Relaxed structures from a DFT study of the reaction Pb (adatom) + Si (top layer) → Pb (top layer) + Si (adatom) (an adatom's exchange into the top layer) on clean Si(001)-2×1, strained by −1.5% in its plane

They can include metastable forms and reference structures, such as a clean host or a free molecule. Learned potentials proposed many of the starting structures, and made any amorphous part.

A slab (H32PbSi112), relaxed in r2SCAN+rVV10 with the first 64 atoms held:
145
Lattice="15.1441 0 0 0 15.1441 0 0 0 25" pbc="T T F"
H 1.893 0.771 6
H 5.679 0.771 6
H 9.465 0.771 6
H 13.251 0.771 6
H 1.893 3.015 6
H 5.679 3.015 6
H 9.465 3.015 6
H 13.251 3.015 6
H 1.893 4.557 6
H 5.679 4.557 6
H 9.465 4.557 6
H 13.251 4.557 6
H 1.893 6.801 6
H 5.679 6.801 6
H 9.465 6.801 6
H 13.251 6.801 6
H 1.893 8.343 6
H 5.679 8.343 6
H 9.465 8.343 6
H 13.251 8.343 6
H 1.893 10.587 6
H 5.679 10.587 6
H 9.465 10.587 6
H 13.251 10.587 6
H 1.893 12.129 6
H 5.679 12.129 6
H 9.465 12.129 6
H 13.251 12.129 6
H 1.893 14.373 6
H 5.679 14.373 6
H 9.465 14.373 6
H 13.251 14.373 6
Si 1.893 1.893 6.98
Si 5.679 1.893 6.98
Si 9.465 1.893 6.98
Si 13.251 1.893 6.98
Si 1.893 5.679 6.98
Si 5.679 5.679 6.98
Si 9.465 5.679 6.98
Si 13.251 5.679 6.98
Si 1.893 9.465 6.98
Si 5.679 9.465 6.98
Si 9.465 9.465 6.98
Si 13.251 9.465 6.98
Si 1.893 13.251 6.98
Si 5.679 13.251 6.98
Si 9.465 13.251 6.98
Si 13.251 13.251 6.98
Si 0 1.893 8.354
Si 3.786 1.893 8.354
Si 7.572 1.893 8.354
Si 11.358 1.893 8.354
Si 0 5.679 8.354
Si 3.786 5.679 8.354
Si 7.572 5.679 8.354
Si 11.358 5.679 8.354
Si 0 9.465 8.354
Si 3.786 9.465 8.354
Si 7.572 9.465 8.354
Si 11.358 9.465 8.354
Si 0 13.251 8.354
Si 3.786 13.251 8.354
Si 7.572 13.251 8.354
Si 11.358 13.251 8.354
Si 3.857 0 9.725
Si 15.131 0.001 9.723
Si 3.809 3.795 9.748
Si 7.519 3.785 9.729
Si 11.361 3.786 9.734
Si 15.097 3.788 9.733
Si 3.83 7.562 9.711
Si 7.557 7.573 9.726
Si 11.417 7.571 9.722
Si 15.129 7.568 9.715
Si 3.772 11.366 9.713
Si 7.523 11.363 9.713
Si 11.375 11.363 9.72
Si 15.096 11.359 9.727
Si 7.559 15.138 9.733
Si 11.409 15.136 9.739
Si 1.928 0.002 10.997
Si 1.872 3.816 11.045
Si 9.429 3.797 11.038
Si 9.496 7.546 11.013
Si 1.91 7.567 11
Si 1.862 11.332 11.044
Si 9.444 11.337 11.009
Si 9.482 15.116 11.042
Si 5.638 11.41 11.121
Si 5.716 0.015 11.2
Si 13.284 0.004 11.187
Si 5.676 3.807 11.208
Si 13.223 3.772 11.176
Si 5.685 7.545 11.154
Si 13.285 7.555 11.167
Si 13.228 11.367 11.17
Si 9.539 9.446 12.348
Si 1.901 1.892 12.352
Si 9.456 1.881 12.364
Si 1.901 5.726 12.404
Si 9.436 5.688 12.405
Si 1.918 9.418 12.387
Si 5.616 9.501 12.44
Si 9.436 13.195 12.4
Si 1.897 13.256 12.354
Si 13.289 9.463 12.548
Si 5.681 1.907 12.621
Si 13.25 1.889 12.612
Si 5.723 5.697 12.645
Si 13.237 5.659 12.58
Si 5.654 13.257 12.607
Si 13.272 13.255 12.598
Si 7.594 9.484 13.64
Si 3.696 1.773 13.902
Si 11.257 1.792 13.889
Si 0.097 1.989 13.887
Si 7.661 2.033 13.914
Si 0.05 5.579 13.886
Si 3.735 5.772 13.901
Si 11.276 5.793 13.882
Si 11.353 9.286 13.861
Si 3.759 9.421 13.867
Si 0.082 9.538 13.873
Si 0.102 13.138 13.898
Si 7.608 13.147 13.941
Si 3.689 13.416 13.908
Si 11.293 13.365 13.889
Si 7.7 5.732 13.987
Si 2.805 3.784 14.577
Si 10.375 3.805 14.637
Si 10.557 11.305 14.589
Si 2.817 11.397 14.56
Si 0.996 15.139 14.646
Si 8.54 0.019 14.664
Si 0.833 7.555 14.766
Si 8.499 7.713 15.082
Si 8.275 11.217 15.16
Si 0.612 11.332 15.35
Si 3.211 0.022 15.424
Si 10.765 0 15.368
Si 0.596 3.787 15.351
Si 8.169 3.839 15.373
Si 10.877 7.566 15.404
Pb 3.387 7.623 15.92
Si 7.06 9.336 15.977
